Relaxed structures from a DFT study of S substituting for W at the (114)[1-10] symmetric tilt grain boundary in C11b WSi2

They can include metastable forms and reference structures, such as a clean host or a free molecule. Learned potentials proposed many of the starting structures, and made any amorphous part.

A slab (SSi96W47), relaxed in r2SCAN with the first 24 atoms held:
144
Lattice="6.8128 -5.9878 0 6.8128 5.9878 0 0 0 37.21" pbc="T T F"
Si 1.984 0.124 16.901
Si 6.526 0.124 16.901
Si 11.068 0.124 16.901
Si 6.538 -2.527 17.208
Si 4.267 3.461 17.208
Si 8.809 3.461 17.208
W 6.48 -5.102 17.763
W 4.209 0.886 17.763
W 8.751 0.886 17.763
Si 4.564 -1.54 18.155
Si 9.106 -1.54 18.155
Si 6.835 4.448 18.155
Si 7.688 -3.392 19.041
Si 5.416 2.596 19.041
Si 9.958 2.596 19.041
W 2.389 -0.975 19.374
W 6.931 -0.975 19.374
W 11.473 -0.975 19.374
Si 2.749 1.519 19.88
Si 7.291 1.519 19.88
Si 11.833 1.519 19.88
Si 4.812 -1.76 20.519
Si 9.355 -1.76 20.519
Si 7.083 4.228 20.519
Si 6.553 -5.511 6.497
Si 4.282 0.476 6.497
Si 8.824 0.476 6.497
W 2.011 0.801 7.521
W 6.553 0.801 7.521
W 11.095 0.801 7.521
Si 1.989 -1.67 7.926
Si 6.531 -1.67 7.926
Si 11.073 -1.67 7.926
Si 6.546 -4.018 8.268
Si 4.276 1.97 8.268
Si 8.817 1.969 8.268
W 4.268 -0.77 8.922
W 8.81 -0.77 8.922
W 6.54 5.217 8.922
Si 4.272 -3.314 9.293
Si 8.814 -3.314 9.293
Si 6.543 2.674 9.293
Si 1.999 0.068 9.887
Si 6.541 0.068 9.887
Si 11.083 0.068 9.887
W 6.542 -2.485 10.414
W 4.271 3.503 10.414
W 8.813 3.503 10.414
Si 6.541 -5.044 10.833
Si 4.27 0.944 10.832
Si 8.812 0.944 10.832
Si 4.27 -1.641 11.351
Si 8.812 -1.641 11.351
Si 6.541 4.347 11.351
W 8.813 -4.192 11.864
W 6.542 1.796 11.863
W 11.084 1.796 11.863
Si 1.999 -0.769 12.36
Si 6.541 -0.769 12.36
Si 11.083 -0.769 12.36
Si 6.542 -3.347 12.845
Si 4.271 2.64 12.845
Si 8.813 2.641 12.845
W 4.27 0.079 13.333
W 8.812 0.079 13.333
W 13.354 0.079 13.333
Si 4.269 -2.495 13.857
Si 8.811 -2.494 13.857
Si 6.54 3.493 13.857
Si 2 0.923 14.329
Si 6.542 0.923 14.329
Si 11.084 0.923 14.329
W 1.998 -1.63 14.84
W 6.54 -1.629 14.84
W 11.082 -1.63 14.84
Si 6.549 -4.224 15.323
Si 4.278 1.764 15.323
Si 8.82 1.764 15.323
Si 4.258 -0.766 15.773
Si 8.8 -0.766 15.773
Si 6.529 5.222 15.773
W 4.295 -3.345 16.297
W 8.837 -3.345 16.298
W 6.566 2.643 16.298
W 7.211 -5.218 20.922
W 4.943 0.767 20.921
W 9.483 0.767 20.922
Si 7.106 -2.66 21.412
Si 4.833 3.327 21.408
Si 9.376 3.326 21.405
Si 2.624 -0.075 21.88
Si 7.168 -0.081 21.884
Si 11.709 -0.075 21.884
W 4.874 -3.504 22.363
W 9.413 -3.502 22.367
W 7.142 2.481 22.368
Si 4.885 -0.915 22.921
Si 9.437 -0.915 22.925
Si 7.158 5.07 22.909
Si 7.147 -4.336 23.395
Si 4.874 1.63 23.367
Si 9.424 1.629 23.364
W 2.62 -1.791 23.84
W 7.165 -1.782 23.863
W 4.892 4.196 23.855
Si 2.598 0.774 24.369
Si 7.157 0.765 24.382
Si 11.711 0.779 24.383
Si 7.16 3.345 24.84
Si 4.891 -2.643 24.853
Si 9.422 -2.64 24.862
W 0.347 -0.084 25.332
W 4.88 -0.064 25.353
W 9.431 -0.069 25.363
Si 4.892 2.487 25.861
Si 9.433 2.491 25.851
Si 7.151 -3.413 26.023
Si 2.651 -0.938 26.34
Si 7.159 -0.912 26.371
Si 11.677 -0.927 26.384
W 2.598 1.642 26.823
W 7.169 1.627 26.798
W 11.708 1.635 26.794
Si 7.158 4.172 27.281
Si 4.991 -1.829 27.379
Si 9.415 -1.78 27.379
Si 7.121 -5.27 27.776
Si 4.918 0.819 27.948
Si 9.429 0.813 27.961
W 9.398 3.376 28.234
W 4.962 3.336 28.276
Si 2.583 -0.072 28.746
Si 7.156 0.118 29.029
Si 11.705 0.26 29.043
Si 9.589 -3.455 29.159
Si 4.724 -3.413 29.341
Si 7.277 2.436 29.297
W 9.421 -1.054 29.724
W 4.858 -1.013 29.707
W 7.122 4.902 29.66
Si 11.703 -1.388 30.681
Si 2.568 -1.275 30.727
Si 7.081 -1.42 30.787
S 8.505 -3.163 31.008
